Relaxed structures: In0.4375Ga0.5625Sb/AlSb on In0.125Al0.875Sb(001)

Each layer is strained to the substrate's lattice, and an alloy is one quasirandom cell.

A superlattice of the two layers (Al24Ga14In10Sb48), relaxed in r2SCAN:
96
Lattice="8.7823 0 0 0 8.7823 0 0 0 37.479" pbc="T T T"
Ga 4.411 4.407 0.811
In 8.76 4.406 0.844
In 8.761 8.766 0.849
Ga 4.412 8.764 0.858
Sb 2.302 4.469 2.389
Sb 2.282 8.7 2.428
Sb 6.499 0.004 2.501
Sb 6.476 4.389 2.463
In 2.237 2.21 4.032
Ga 6.523 2.214 4.003
Ga 2.249 6.567 3.986
Ga 6.537 6.57 3.987
Sb 8.781 6.508 5.435
Sb 8.665 2.287 5.553
Sb 4.396 6.583 5.564
Sb 4.492 2.193 5.684
Ga 4.42 4.426 7.119
Ga 8.736 4.436 7.103
Ga 4.431 8.743 7.122
In 8.744 8.751 7.124
Sb 2.198 4.396 8.565
Sb 2.302 0.002 8.658
Sb 6.565 4.492 8.682
Sb 6.479 8.682 8.774
In 2.27 2.227 10.337
In 6.528 2.221 10.342
In 2.253 6.562 10.334
Ga 6.52 6.562 10.335
Sb 8.677 6.582 11.83
Sb 0.009 2.198 11.95
Sb 4.492 6.562 12.046
Sb 4.4 2.213 12.166
Ga 4.434 4.427 13.642
In 8.746 4.433 13.598
Ga 4.434 8.741 13.609
In 8.747 8.739 13.589
Sb 2.285 8.667 15.149
Sb 2.279 4.503 15.164
Sb 6.509 4.394 15.285
Sb 6.504 8.777 15.271
In 2.223 2.191 16.735
Ga 6.546 2.192 16.785
Ga 2.233 6.588 16.778
Ga 6.556 6.589 16.791
Sb 8.699 2.19 18.335
Sb 0.005 6.593 18.27
Sb 4.391 6.587 18.343
Sb 4.463 2.193 18.409
Al 8.769 4.407 19.833
Al 8.768 8.767 19.837
Al 4.404 4.406 19.887
Al 4.404 8.765 19.889
Sb 2.182 -0.001 21.379
Sb 2.182 4.392 21.378
Sb 6.601 4.41 21.408
Sb 6.6 8.763 21.41
Al 2.189 2.196 22.915
Al 6.594 2.196 22.919
Al 2.188 6.586 22.918
Al 6.594 6.586 22.952
Sb 4.391 2.196 24.446
Sb 0.002 2.195 24.457
Sb 0.009 6.587 24.469
Sb 4.383 6.587 24.458
Al 0.003 0.002 25.991
Al 4.389 0.003 25.988
Al 0.003 4.388 25.991
Al 4.389 4.389 25.987
Sb 2.195 0.001 27.523
Sb 6.589 0 27.519
Sb 2.195 4.39 27.522
Sb 6.589 4.391 27.518
Al 2.192 2.196 29.052
Al 6.593 2.196 29.052
Al 2.192 6.586 29.053
Al 6.593 6.586 29.053
Sb 0.003 2.197 30.595
Sb 4.391 2.196 30.566
Sb 0.002 6.585 30.599
Sb 4.392 6.586 30.573
Al 0.004 0.003 32.132
Al 4.39 0.004 32.093
Al 0.004 4.388 32.139
Al 4.39 4.388 32.096
Sb 2.22 0.003 33.649
Sb 6.566 0.01 33.636
Sb 6.564 4.381 33.643
Sb 2.222 4.388 33.657
Al 6.551 6.591 35.149
Al 2.238 2.192 35.194
Al 6.548 2.192 35.19
Al 2.238 6.59 35.183
Sb 0 2.193 36.629
Sb 8.768 6.588 36.594
Sb 4.394 2.184 36.8
Sb 4.415 6.597 36.763
